Relaxed point defects in LiScO2 (I41/amd)

Each is one defect in a periodic cell, named by the atoms that it adds and removes. Nearby atoms may have rearranged, and its site needn't be the most stable one. Unless it was free, the lattice is the bulk crystal's, which may come from another functional.

One O vacancy (Li24O47Sc24), relaxed in r2SCAN:
95
Lattice="6.2704 6.2704 4.639 6.2704 -6.2704 -4.639 8.3605 -8.3605 -18.5561" pbc="T T T"
Li 12.558 -11.508 -19.796
O 14.628 -11.494 -19.5
O 10.445 -9.406 -17.62
O 14.628 -9.402 -17.601
Li 12.542 -9.406 -17.391
Li 16.717 -9.406 -17.414
Sc 10.458 -7.319 -17.439
Sc 14.63 -7.323 -17.399
Sc 18.806 -7.322 -17.438
O 12.542 -11.488 -17.182
O 12.544 -7.317 -17.2
O 16.718 -7.318 -17.207
O 10.43 -7.314 -15.317
O 14.632 -7.313 -15.268
Li 10.432 -9.392 -15.105
Sc 8.36 -7.312 -15.054
Sc 12.523 -7.31 -15.095
Sc 16.74 -7.311 -15.095
Li 10.432 -5.237 -15.131
Li 14.635 -5.238 -15.118
O 12.53 -9.4 -14.89
O 12.532 -5.228 -14.895
O 16.734 -5.228 -14.891
O 12.53 -7.309 -12.962
O 12.55 -3.135 -12.981
O 8.359 -7.312 -12.912
Li 14.635 -7.306 -12.819
Sc 8.358 -5.218 -12.751
Sc 12.535 -5.225 -12.772
Sc 16.73 -5.228 -12.77
Li 14.635 -3.212 -12.816
Li 10.444 -7.308 -12.687
O 10.448 -9.403 -12.566
O 10.449 -5.216 -12.555
O 14.633 -5.224 -12.572
O 12.561 -1.045 -10.685
O 8.361 -5.211 -10.615
O 12.545 -5.22 -10.649
Li 8.362 -7.312 -10.472
Li 12.56 -3.122 -10.478
Sc 6.265 -5.216 -10.436
Sc 10.457 -5.213 -10.443
Sc 14.632 -5.222 -10.445
Li 8.363 -3.123 -10.41
O 10.454 -7.311 -10.27
O 10.464 -3.128 -10.248
O 14.63 -3.136 -10.223
O 6.267 -5.224 -8.304
O 10.457 -5.223 -8.319
O 10.464 -1.041 -8.324
Li 8.363 -5.222 -8.176
Li 12.543 -5.226 -8.125
Sc 6.265 -3.12 -8.136
Sc 10.458 -3.125 -8.131
Sc 14.63 -3.136 -8.118
O 8.362 -7.321 -7.952
O 8.362 -3.127 -7.953
Li 12.544 -1.041 -8.028
O 12.543 -3.136 -7.917
O 6.273 -3.113 -6.022
O 10.448 -3.137 -6.006
O 10.448 1.049 -6.002
Li 6.276 -5.23 -5.946
Sc 4.186 -3.137 -5.814
Sc 8.358 -3.132 -5.824
Sc 12.539 -3.146 -5.806
Li 6.277 -1.035 -5.845
Li 10.445 -1.042 -5.802
O 8.351 -5.227 -5.63
O 8.361 -1.042 -5.613
O 12.538 -1.045 -5.627
O 4.193 -3.138 -3.698
O 8.351 -3.139 -3.702
O 8.36 1.042 -3.674
Li 6.273 -3.063 -3.555
Li 10.449 -3.141 -3.514
Sc 12.543 -1.055 -3.503
Sc 4.179 -1.042 -3.503
Sc 8.361 -1.046 -3.497
Li 10.448 1.046 -3.488
O 10.45 -1.052 -3.309
O 6.27 -1.047 -3.297
O 4.18 -1.046 -1.386
O 8.36 -1.049 -1.374
O 8.362 3.124 -1.346
Sc 2.092 -1.054 -1.185
Sc 6.268 -1.051 -1.169
Sc 10.453 -1.055 -1.185
Li 4.182 1.041 -1.223
Li 8.355 1.038 -1.202
O 6.267 1.039 -0.975
O 10.465 1.04 -0.994
O 6.268 3.13 0.951
Li 8.361 3.129 1.093
O 6.272 5.198 3.247
